Relaxed point defects in In2SeS (R3m)

Each is one defect in a periodic cell, named by the atoms that it adds and removes. Nearby atoms may have rearranged, and its site needn't be the most stable one. Unless it was free, the lattice is the bulk crystal's, which may come from another functional.

In in place of one S atom (In25S11Se12, charge -2, atomic moments summing to 0.5 μB), loosely relaxed in r2SCAN+rVV10:
48
Lattice="-7.8901 2.2777 -8.2714 -1.9725 -7.9719 -8.2714 -9.8627 1.1388 8.2714" pbc="T T T"
In -9.912 -5.756 -13.93
Se -7.904 -4.568 -12.621
Se -11.797 -4.58 -12.425
S -4.073 -6.837 -9.386
S -7.931 -0.177 -9.413
S -13.668 -3.383 -9.336
S -9.857 -3.448 -9.309
S -5.921 -3.438 -9.328
In -15.856 -4.514 -8.4
In -3.921 -4.59 -8.251
In -11.82 -4.552 -8.154
In -7.879 -4.536 -8.199
In -13.805 -1.142 -8.194
In -9.875 -1.141 -8.212
In -5.911 -1.143 -8.236
In -15.7 -4.596 -5.575
In -3.917 -4.578 -5.454
In -7.874 -4.552 -5.42
In -11.859 -4.529 -5.378
In -13.807 -1.146 -5.401
In -9.84 -1.093 -5.442
In -5.916 -1.129 -5.437
In -11.818 2.279 -5.44
Se -7.894 -6.819 -4.066
Se -1.968 -3.454 -4.11
Se -13.824 -3.411 -4.068
Se -9.838 -3.399 -4.099
Se -5.894 -3.425 -4.131
Se -15.804 -0.027 -4.115
Se -11.822 0.012 -4.117
Se -7.876 0.021 -4.125
Se -3.983 0.008 -4.082
In -9.835 -5.656 -1.852
S -3.954 -2.278 -1.066
S -11.934 -2.192 -1.129
S -13.77 1.032 -1.08
S -5.963 1.194 -1.064
S -7.781 -2.13 -1.042
S -9.885 1.141 -0.989
In -9.854 -3.464 -0.176
In -3.985 0.01 0.047
In -11.864 -0.033 0.125
In -7.88 0.061 0.126
In -9.874 -3.366 2.663
In -11.886 -0.017 2.897
In -7.895 -0.013 2.899
Se -9.881 1.15 4.198
In -9.763 1.13 8.051

Se in place of one In atom (In23S12Se13, charge +1), relaxed in r2SCAN+rVV10:
48
Lattice="-7.8901 2.2777 -8.2714 -1.9725 -7.9719 -8.2714 -9.8627 1.1388 8.2714" pbc="T T T"
Se -9.877 -4.86 -14.401
Se -8.162 -4.673 -12.752
Se -11.596 -4.62 -12.763
S -13.76 -3.456 -9.368
S -7.909 -0.188 -9.393
S -4.051 -6.76 -9.339
S -9.861 -3.432 -9.293
S -5.957 -3.387 -9.328
In -15.708 -4.637 -8.268
In -11.813 -4.559 -8.161
In -7.881 -4.561 -8.156
In -3.948 -4.462 -8.2
In -13.81 -1.18 -8.216
In -9.907 -1.164 -8.09
In -5.906 -1.141 -8.087
In -15.763 -4.647 -5.504
In -11.835 2.165 -5.504
In -7.893 -4.547 -5.368
In -11.863 -4.424 -5.375
In -4.014 -4.412 -5.426
In -13.797 -1.15 -5.417
In -9.742 -1.064 -5.293
In -6.049 -1.052 -5.281
Se -7.767 -6.853 -4.084
Se -13.926 -3.416 -4.075
Se -9.872 -3.421 -4.051
Se -1.991 -3.43 -4.059
Se -11.843 -0.017 -4.08
Se -3.943 0.01 -4.062
Se -5.956 -3.397 -4.027
Se -15.735 0.005 -4.048
Se -7.899 0.117 -4.015
S -11.837 -2.259 -1.101
S -7.871 -2.283 -1.062
S -3.941 -2.343 -1.095
S -13.825 1.074 -1.084
S -5.919 1.166 -1.096
S -9.753 -5.623 -1.035
S -9.866 1.153 -1.033
In -4.004 -0.078 -0.001
In -7.867 0.002 0.026
In -9.876 -3.323 0.101
In -11.831 -0.001 0.061
In -7.739 -0.043 2.842
In -9.837 -3.301 2.878
In -11.921 -0.05 2.862
Se -9.831 1.132 4.083
In -9.858 1.092 6.822

Se in place of one In atom (In23S12Se13, charge -1), relaxed in r2SCAN+rVV10:
48
Lattice="-7.8901 2.2777 -8.2714 -1.9725 -7.9719 -8.2714 -9.8627 1.1388 8.2714" pbc="T T T"
In -9.993 -5.759 -14.077
Se -8.01 -4.626 -12.751
Se -11.807 -4.599 -12.561
S -9.85 -3.499 -9.365
S -13.667 -3.415 -9.375
S -5.902 -3.395 -9.357
S -4.158 -6.546 -9.248
S -7.761 -0.299 -9.234
In -15.76 -4.498 -8.361
In -11.787 -4.581 -8.17
In -7.853 -4.532 -8.204
In -9.87 -1.199 -8.248
In -3.933 -4.372 -8.119
In -5.765 -1.199 -8.12
In -15.736 -4.586 -5.582
In -9.92 -1.183 -5.487
In -13.801 -1.14 -5.498
In -11.904 2.26 -5.484
In -11.835 -4.583 -5.377
In -7.88 -4.548 -5.399
In -3.931 -4.481 -5.362
In -5.841 -1.156 -5.361
Se -7.919 0.051 -4.304
Se -13.848 -3.407 -4.16
Se -15.79 -0.046 -4.169
Se -7.886 -6.837 -4.095
Se -9.865 -3.403 -4.098
Se -1.896 -3.421 -4.102
Se -11.848 -0.002 -4.147
Se -3.9 0.057 -4.09
Se -5.926 -3.417 -4.028
S -9.599 -5.563 -1.291
S -11.827 -2.227 -1.087
S -7.819 -2.166 -1.114
S -3.905 -2.249 -1.128
S -13.755 1.112 -1.09
S -9.85 1.146 -1.077
S -5.99 1.197 -1.098
In -9.795 -3.454 -0.104
Se -0.709 -0.383 -0.119
In -5.881 -3.398 -0.025
In -4.001 0.031 0.023
In -11.793 0.017 0.074
In -7.886 0.044 0.091
In -9.86 -3.373 2.677
In -11.805 0.011 2.873
In -7.908 0.008 2.884
Se -9.862 1.131 4.248

Se in place of one In atom (In23S12Se13, charge -3), loosely relaxed in r2SCAN+rVV10:
48
Lattice="-7.8901 2.2777 -8.2714 -1.9725 -7.9719 -8.2714 -9.8627 1.1388 8.2714" pbc="T T T"
In -9.847 -5.483 -13.37
Se -11.989 -4.507 -12.25
Se -7.74 -4.492 -12.204
S -4.448 -6.636 -9.889
S -7.917 -0.162 -9.593
S -9.864 -3.527 -9.361
S -13.7 -3.467 -9.251
S -5.841 -3.455 -9.282
In -9.783 -1.139 -8.401
In -6.047 -1.132 -8.375
In -7.824 -4.58 -8.268
In -15.881 -4.53 -8.335
In -3.86 -4.947 -8.229
In -11.778 -4.641 -8.175
Se -1.926 -7.224 -7.517
In -9.86 -1.116 -5.613
In -5.967 -1.109 -5.603
In -4.028 -4.587 -5.484
In -15.848 -4.519 -5.53
In -7.897 -4.53 -5.477
In -13.794 -1.081 -5.533
In -11.802 -4.593 -5.412
In -17.663 -1.156 -5.441
Se -13.812 -3.383 -4.259
Se -7.814 -6.854 -4.242
Se -1.993 -3.478 -4.198
Se -9.858 -3.337 -4.18
Se -5.961 -3.339 -4.163
Se -11.793 0.011 -4.227
Se -7.92 0.025 -4.218
Se -4.019 0.004 -4.244
Se -15.704 0.011 -4.086
S -9.271 -5.461 -1.614
S -3.961 -2.325 -1.161
S -13.786 1.088 -1.055
S -11.84 -2.395 -0.974
S -7.965 -2.28 -1.013
S -9.914 1.063 -1.046
S -6.037 1.075 -0.996
In -3.836 0.01 -0.132
In -5.957 -3.399 -0.035
In -9.991 -3.842 0.078
In -11.869 -0.105 0.089
In -7.962 -0.077 0.119
In -3.854 -0.002 2.674
In -11.822 -0.004 2.868
In -7.931 0.011 2.89
Se -9.886 1.146 4.252

Se in place of one In atom (In23S12Se13, charge -5), loosely relaxed in r2SCAN+rVV10:
48
Lattice="-7.8901 2.2777 -8.2714 -1.9725 -7.9719 -8.2714 -9.8627 1.1388 8.2714" pbc="T T T"
In -9.825 -5.45 -13.145
Se -12.017 -4.379 -12.21
Se -7.703 -4.445 -12.172
S -4.326 -6.741 -9.913
S -7.745 -0.231 -9.566
S -5.862 -3.692 -9.458
S -9.832 -3.497 -9.285
S -13.771 -3.468 -9.196
In -9.698 -1.096 -8.382
In -3.834 -4.931 -8.302
In -11.86 -4.56 -8.166
In -7.82 -4.619 -8.232
In -13.737 -1.223 -8.24
Se -2.32 -7.24 -7.295
In -15.738 -4.23 -5.936
In -5.848 -0.969 -5.718
In -9.775 -1.063 -5.596
In -4.038 -4.485 -5.532
In -17.687 -1.217 -5.488
In -13.688 -1.115 -5.465
In -11.79 -4.536 -5.384
In -7.786 -4.467 -5.44
Se -3.928 0.178 -4.41
Se -1.968 -3.419 -4.258
Se -7.794 -6.811 -4.213
Se -9.782 -3.308 -4.194
Se -15.707 0.004 -4.178
Se -7.82 0.006 -4.197
Se -11.69 0.089 -4.214
Se -13.675 -3.324 -4.098
Se -5.899 -3.231 -4.13
S -9.485 -5.605 -1.529
S -13.783 0.881 -1.203
S -3.895 -2.308 -1.128
S -11.759 -2.411 -0.958
S -7.852 -2.297 -0.976
S -9.848 1.111 -1.04
S -6.013 1.059 -1.006
In -15.727 -0.297 -0.165
In -3.792 0.026 -0.125
In -9.809 -3.783 0.01
In -11.884 -0.067 0.005
In -7.942 -0.063 0.131
In -15.749 2.844 0.229
In -3.81 0.074 2.685
In -11.795 0.057 2.779
In -7.883 0.042 2.89
Se -9.853 1.145 4.217

Se in place of one In atom (In23S12Se13, charge -4, atomic moments summing to 0.6 μB), loosely relaxed in r2SCAN+rVV10:
48
Lattice="-7.8901 2.2777 -8.2714 -1.9725 -7.9719 -8.2714 -9.8627 1.1388 8.2714" pbc="T T T"
Se -10.167 -5.098 -15.556
In -9.813 -5.517 -13.12
Se -7.669 -4.472 -12.206
Se -12 -4.444 -12.185
S -4.299 -6.693 -9.874
S -7.682 -0.144 -9.514
S -5.848 -3.613 -9.381
S -9.805 -3.429 -9.321
S -13.837 -3.467 -9.131
In -9.668 -1.034 -8.371
In -3.827 -4.901 -8.27
In -5.872 -1.379 -8.34
In -13.721 -1.171 -8.3
In -7.834 -4.583 -8.221
In -11.832 -4.521 -8.228
In -15.847 -4.466 -5.867
In -9.78 -1.058 -5.582
In -5.873 -1.125 -5.576
In -11.77 -4.563 -5.451
In -3.99 -4.572 -5.496
In -17.666 -1.242 -5.532
In -13.715 -1.073 -5.531
In -7.84 -4.514 -5.427
Se -1.923 -3.454 -4.27
Se -13.794 -3.383 -4.306
Se -3.939 0.073 -4.319
Se -7.814 -6.848 -4.206
Se -9.822 -3.309 -4.192
Se -15.719 -0.013 -4.185
Se -11.73 0.054 -4.206
Se -5.895 -3.359 -4.101
Se -7.827 -0.044 -4.124
S -9.477 -5.504 -1.587
S -3.859 -2.272 -1.151
S -13.83 0.997 -1.114
S -9.851 1.134 -1.071
S -11.794 -2.356 -0.981
S -7.832 -2.239 -1.047
S -6.001 1.104 -1.008
In -9.779 -3.655 -0.057
In -3.788 0.054 -0.115
In -11.877 -0.007 0.006
In -7.937 -0.025 0.108
In -15.652 2.967 0.107
In -3.826 0.044 2.699
In -11.788 0.032 2.784
In -7.899 0.02 2.872
Se -9.858 1.151 4.204

Se in place of one S atom (In24S11Se13, charge -2), relaxed in r2SCAN+rVV10:
48
Lattice="-7.8901 2.2777 -8.2714 -1.9725 -7.9719 -8.2714 -9.8627 1.1388 8.2714" pbc="T T T"
In -9.7 -5.678 -13.837
Se -7.628 -4.703 -12.6
Se -11.747 -4.571 -12.517
S -4.062 -6.832 -9.385
S -9.905 -3.41 -9.387
S -5.977 -3.398 -9.387
S -7.903 0.001 -9.417
S -13.929 -3.409 -9.32
In -16.172 -4.535 -8.264
In -7.938 -4.537 -8.273
In -9.876 -1.122 -8.292
In -11.95 -4.46 -8.166
In -13.866 -1.183 -8.171
In -15.206 -4.842 -5.559
In -3.922 -4.563 -5.53
In -7.904 -4.544 -5.495
In -17.678 -1.267 -5.526
In -9.84 -1.091 -5.521
In -5.857 -1.129 -5.46
In -11.804 2.296 -5.492
In -11.989 -4.512 -5.382
In -13.785 -1.17 -5.366
Se -7.865 -6.822 -4.17
Se -5.905 -3.457 -4.198
Se -1.915 -3.537 -4.201
Se -9.849 -3.359 -4.224
Se -15.809 0.015 -4.174
Se -7.862 0.033 -4.214
Se -11.781 0.051 -4.161
Se -3.968 -0.167 -3.957
Se -13.7 -3.259 -3.829
Se -10.2 -5.417 -1.63
S -13.831 1.077 -1.208
S -4.023 -2.305 -1.079
S -11.872 -2.156 -1.092
S -7.885 -2.222 -1.076
S -5.99 1.157 -1.13
S -9.928 1.216 -1.013
In -11.819 -6.774 -0.085
In -13.823 -3.383 -0.049
In -9.919 -3.379 -0.035
In -15.766 0.041 0.007
In -7.942 0.046 0.041
In -4.029 -0.004 0.002
In -11.936 0.102 0.098
In -7.891 0.016 2.815
In -11.891 -0.037 2.863
Se -9.891 1.11 4.107

Se in place of one S atom (In24S11Se13, charge -4), relaxed in r2SCAN+rVV10:
48
Lattice="-7.8901 2.2777 -8.2714 -1.9725 -7.9719 -8.2714 -9.8627 1.1388 8.2714" pbc="T T T"
In -9.687 -5.661 -13.829
Se -11.761 -4.444 -12.668
Se -7.744 -4.572 -12.496
S -6.243 -3.354 -9.355
S -7.943 -0.035 -9.408
S -4.096 -7.133 -9.33
S -10.056 -3.382 -9.349
S -14.071 -3.538 -9.246
In -5.941 -1.106 -8.277
In -8.114 -4.53 -8.219
In -9.936 -1.125 -8.227
In -16.205 -4.782 -8.137
In -12.047 -4.552 -8.105
In -14.047 -1.244 -8.1
In -3.899 -4.53 -5.924
In -17.559 -1.186 -5.551
In -7.922 -4.537 -5.467
In -5.813 -1.054 -5.51
In -9.823 -1.072 -5.436
In -11.832 2.262 -5.446
In -15.285 -4.486 -5.345
In -12.064 -4.147 -5.327
In -13.496 -1.495 -5.296
Se -5.799 -3.456 -4.366
Se -1.936 -3.466 -4.439
Se -7.898 -6.825 -4.178
Se -15.633 -0.019 -4.24
Se -7.791 0.066 -4.189
Se -9.785 -3.339 -4.117
Se -3.911 -0.048 -4.058
Se -11.702 0.094 -4.031
Se -13.771 -3.375 -3.249
Se -10.085 -5.525 -1.485
S -7.885 -2.148 -1.288
S -13.828 0.928 -1.284
S -9.868 1.207 -1.165
S -5.976 1.167 -1.079
S -4.092 -2.407 -1.033
S -11.637 -2.087 -1.009
In -13.853 -3.424 -0.532
In -9.731 -3.365 -0.05
In -7.975 0.006 -0.026
In -11.844 0.153 0.032
In -4.1 -0.142 0.071
In -7.901 -0.004 2.765
In -11.813 0.105 2.796
Se -9.837 1.258 4.027
In -9.855 1.114 8.231

Se in place of one S atom (In24S11Se13, charge -3, atomic moments summing to 0.6 μB), relaxed in r2SCAN+rVV10:
48
Lattice="-7.8901 2.2777 -8.2714 -1.9725 -7.9719 -8.2714 -9.8627 1.1388 8.2714" pbc="T T T"
In -9.731 -5.691 -13.806
Se -11.788 -4.462 -12.653
Se -7.751 -4.611 -12.498
S -4.049 -7.062 -9.373
S -9.999 -3.374 -9.396
S -6.195 -3.338 -9.384
S -7.91 -0.011 -9.44
S -13.998 -3.5 -9.252
In -9.876 -1.114 -8.274
In -16.136 -4.732 -8.188
In -8.061 -4.529 -8.246
In -11.955 -4.484 -8.116
In -13.881 -1.253 -8.095
In -3.923 -4.537 -5.911
In -7.946 -4.538 -5.481
In -17.663 -1.195 -5.496
In -9.845 -1.099 -5.481
In -5.865 -1.078 -5.499
In -11.845 2.276 -5.48
In -15.334 -4.521 -5.397
In -12.109 -4.348 -5.303
In -13.695 -1.384 -5.247
Se -5.835 -3.467 -4.354
Se -2.007 -3.494 -4.349
Se -7.895 -6.821 -4.171
Se -9.856 -3.359 -4.161
Se -15.737 0.008 -4.189
Se -7.854 0.027 -4.173
Se -3.948 -0.042 -4.075
Se -11.756 0.064 -4.109
Se -13.75 -3.33 -3.365
Se -10.058 -5.524 -1.461
S -13.803 0.961 -1.259
S -4.044 -2.374 -1.064
S -7.805 -2.223 -1.132
S -11.578 -2.064 -1.064
S -9.855 1.236 -1.086
S -5.967 1.165 -1.115
In -13.793 -3.368 -0.542
In -9.759 -3.375 0.006
In -4.057 -0.086 0.027
In -15.792 0.041 -0.004
In -7.93 0.021 0.001
In -11.835 0.135 0.06
In -11.858 0.038 2.825
In -7.901 0.014 2.784
Se -9.872 1.181 4.076
In -9.854 1.121 8.239

S in place of one In atom (In23S13Se12, charge +1), loosely relaxed in r2SCAN+rVV10:
48
Lattice="-7.8901 2.2777 -8.2714 -1.9725 -7.9719 -8.2714 -9.8627 1.1388 8.2714" pbc="T T T"
In -9.816 -5.701 -16.366
S -9.855 -5.765 -13.563
Se -8.051 -4.692 -12.639
Se -11.924 -4.362 -12.438
S -5.953 -3.462 -9.48
S -13.785 -3.405 -9.413
S -9.848 -3.421 -9.399
S -3.897 -6.868 -9.187
S -7.889 0.038 -9.241
In -15.719 -4.593 -8.318
In -11.82 -4.556 -8.257
In -7.891 -4.565 -8.24
In -9.906 -1.17 -8.242
In -13.804 -1.143 -8.242
In -15.714 -4.651 -5.55
In -5.766 -1.22 -5.596
In -11.84 -4.556 -5.456
In -3.976 -4.444 -5.505
In -9.896 -1.151 -5.471
In -7.891 -4.554 -5.449
In -13.798 -1.141 -5.441
In -11.854 2.313 -5.406
Se -7.737 -0.071 -4.321
Se -15.831 -0.058 -4.157
Se -3.918 -0.022 -4.159
Se -7.94 -6.824 -4.12
Se -13.859 -3.439 -4.149
Se -9.868 -3.411 -4.136
Se -5.947 -3.375 -4.129
Se -1.976 -3.393 -4.146
Se -11.819 0.012 -4.125
S -11.847 -2.26 -1.171
S -13.77 1.125 -1.203
S -7.874 -2.268 -1.134
S -3.954 -2.266 -1.106
S -5.91 1.137 -1.114
S -9.83 1.151 -1.143
S -9.887 -5.709 -0.994
In -15.709 -0.051 -0.087
In -9.867 -3.355 -0.034
In -13.819 -3.348 -0.006
In -11.802 0.01 -0.017
In -7.881 0.003 0.024
In -3.994 -0.025 0.09
In -9.93 -3.352 2.735
In -11.791 0.014 2.786
In -7.905 -0.013 2.82
Se -9.858 1.146 4.138

S in place of one In atom (In23S13Se12, charge -1), loosely relaxed in r2SCAN+rVV10:
48
Lattice="-7.8901 2.2777 -8.2714 -1.9725 -7.9719 -8.2714 -9.8627 1.1388 8.2714" pbc="T T T"
In -10.041 -5.553 -13.58
Se -7.902 -4.506 -12.561
Se -11.981 -4.48 -12.269
S -7.797 -0.448 -9.738
S -9.857 -3.521 -9.382
S -13.732 -3.41 -9.39
S -5.784 -3.585 -9.339
S -3.761 -6.955 -8.915
In -15.854 -4.498 -8.41
In -9.703 -1.12 -8.385
In -13.759 -1.132 -8.295
In -11.814 -4.578 -8.226
In -7.856 -4.563 -8.241
In -3.832 -4.506 -8.06
S -8.568 2.012 -7.731
In -15.792 -4.547 -5.628
In -9.867 -1.143 -5.615
In -5.903 -1.087 -5.602
In -13.783 -1.142 -5.51
In -11.845 -4.565 -5.447
In -7.898 -4.533 -5.445
In -11.899 2.283 -5.395
In -3.965 -4.474 -5.309
Se -7.902 0.036 -4.284
Se -13.863 -3.431 -4.201
Se -9.88 -3.36 -4.186
Se -15.738 -0.008 -4.191
Se -11.797 -0.038 -4.186
Se -3.976 0.056 -4.21
Se -7.925 -6.794 -4.089
Se -1.929 -3.372 -4.121
Se -5.975 -3.293 -4.138
S -9.743 -5.579 -1.275
S -11.831 -2.279 -1.086
S -7.823 -2.197 -1.114
S -3.889 -2.243 -1.108
S -13.757 1.121 -1.15
S -9.848 1.118 -1.095
S -5.909 1.147 -1.114
In -9.791 -3.47 -0.076
In -15.786 -0.041 -0.126
In -11.824 -0.001 0.03
In -7.867 0.027 0.06
In -4.016 -0.032 0.105
In -9.85 -3.323 2.713
In -11.835 0.038 2.817
In -7.901 0.034 2.85
Se -9.881 1.152 4.175

S in place of one In atom (In23S13Se12, charge -3), relaxed in r2SCAN+rVV10:
48
Lattice="-7.8901 2.2777 -8.2714 -1.9725 -7.9719 -8.2714 -9.8627 1.1388 8.2714" pbc="T T T"
In -9.851 -5.432 -13.459
Se -11.979 -4.512 -12.277
Se -7.75 -4.507 -12.24
S -4.447 -6.652 -9.875
S -7.918 -0.077 -9.489
S -9.853 -3.535 -9.379
S -5.839 -3.473 -9.304
S -13.697 -3.473 -9.241
In -9.795 -1.156 -8.405
In -6.034 -1.161 -8.388
In -15.866 -4.55 -8.336
In -7.817 -4.583 -8.273
In -3.841 -4.978 -8.207
In -11.763 -4.645 -8.178
S -1.954 -7.002 -7.459
In -9.882 -1.133 -5.624
In -5.944 -1.124 -5.618
In -4.044 -4.563 -5.474
In -15.833 -4.54 -5.531
In -7.89 -4.524 -5.478
In -13.797 -1.084 -5.527
In -11.79 -4.596 -5.411
In -17.652 -1.143 -5.438
Se -7.812 -6.855 -4.25
Se -13.808 -3.392 -4.26
Se -7.918 0.073 -4.316
Se -1.989 -3.482 -4.187
Se -9.85 -3.339 -4.17
Se -11.794 0.007 -4.221
Se -4.016 -0.008 -4.231
Se -5.973 -3.328 -4.141
Se -15.701 0.009 -4.072
S -9.292 -5.49 -1.587
S -3.97 -2.339 -1.165
S -13.776 1.072 -1.062
S -11.84 -2.407 -0.963
S -7.973 -2.289 -1.017
S -9.913 1.058 -1.045
S -6.045 1.069 -0.993
In -3.85 -0.005 -0.137
In -5.968 -3.399 -0.033
In -10.011 -3.868 0.096
In -11.865 -0.116 0.093
In -7.968 -0.091 0.119
In -3.858 -0.012 2.669
In -11.821 -0.012 2.874
In -7.93 0.002 2.89
Se -9.882 1.14 4.25

S in place of one In atom (In23S13Se12, charge -5), loosely relaxed in r2SCAN+rVV10:
48
Lattice="-7.8901 2.2777 -8.2714 -1.9725 -7.9719 -8.2714 -9.8627 1.1388 8.2714" pbc="T T T"
In -9.823 -5.408 -13.198
Se -12.01 -4.383 -12.229
Se -7.704 -4.448 -12.186
S -4.284 -6.795 -9.869
S -5.846 -3.721 -9.474
S -7.756 -0.186 -9.519
S -9.822 -3.507 -9.299
S -13.759 -3.483 -9.202
In -9.72 -1.118 -8.382
In -3.809 -4.967 -8.286
In -11.848 -4.569 -8.163
In -7.808 -4.627 -8.236
In -13.748 -1.243 -8.23
S -2.177 -7.015 -7.228
In -15.76 -4.231 -6
In -5.845 -0.91 -5.772
In -9.802 -1.079 -5.598
In -4.04 -4.47 -5.53
In -17.674 -1.197 -5.478
In -13.701 -1.127 -5.451
In -11.791 -4.538 -5.378
In -7.777 -4.461 -5.445
Se -3.92 0.192 -4.435
Se -7.836 0.047 -4.259
Se -7.787 -6.806 -4.214
Se -1.97 -3.417 -4.245
Se -9.775 -3.314 -4.187
Se -5.902 -3.193 -4.159
Se -11.701 0.076 -4.199
Se -13.696 -3.347 -4.105
Se -15.7 0.009 -4.146
S -9.518 -5.634 -1.507
S -13.773 0.902 -1.184
S -3.909 -2.327 -1.13
S -11.758 -2.426 -0.963
S -7.85 -2.316 -0.98
S -6.003 1.037 -0.986
S -9.836 1.101 -1.037
In -15.707 -0.319 -0.204
In -3.793 -0.003 -0.113
In -9.823 -3.801 0.029
In -11.877 -0.083 -0.003
In -7.941 -0.089 0.139
In -15.92 2.858 0.263
In -3.818 0.055 2.697
In -11.793 0.05 2.77
In -7.876 0.034 2.897
Se -9.85 1.137 4.213

S in place of one In atom (In23S13Se12, charge -4, atomic moments summing to 0.6 μB), loosely relaxed in r2SCAN+rVV10:
48
Lattice="-7.8901 2.2777 -8.2714 -1.9725 -7.9719 -8.2714 -9.8627 1.1388 8.2714" pbc="T T T"
In -9.811 -5.48 -13.16
Se -11.996 -4.453 -12.194
Se -7.66 -4.485 -12.22
S -4.256 -6.734 -9.843
S -5.838 -3.618 -9.391
S -7.687 -0.08 -9.427
S -9.795 -3.432 -9.332
S -13.828 -3.471 -9.128
In -9.695 -1.054 -8.363
In -3.811 -4.92 -8.265
In -13.731 -1.173 -8.297
In -7.82 -4.583 -8.228
In -11.824 -4.53 -8.229
S -2.181 -7.152 -7.2
In -15.871 -4.492 -5.933
In -9.81 -1.077 -5.58
In -5.851 -1.129 -5.59
In -11.717 2.301 -5.565
In -11.769 -4.567 -5.452
In -3.993 -4.568 -5.495
In -17.652 -1.24 -5.529
In -13.731 -1.086 -5.524
In -7.834 -4.512 -5.434
Se -1.919 -3.464 -4.266
Se -13.813 -3.408 -4.329
Se -3.929 0.076 -4.331
Se -7.808 -6.849 -4.215
Se -9.817 -3.317 -4.186
Se -15.717 -0.011 -4.161
Se -11.745 0.036 -4.194
Se -7.83 -0.014 -4.197
Se -5.9 -3.352 -4.099
S -9.521 -5.525 -1.578
S -3.868 -2.281 -1.157
S -7.833 -2.244 -1.06
S -13.809 1.008 -1.107
S -9.84 1.127 -1.075
S -11.788 -2.368 -0.982
S -5.983 1.093 -1.001
In -15.693 -0.238 -0.078
In -3.781 0.04 -0.11
In -9.783 -3.668 -0.05
In -11.872 -0.017 -0.003
In -7.931 -0.036 0.106
In -15.855 2.997 0.139
In -11.783 0.018 2.776
In -7.896 0.008 2.872
Se -9.855 1.143 4.196
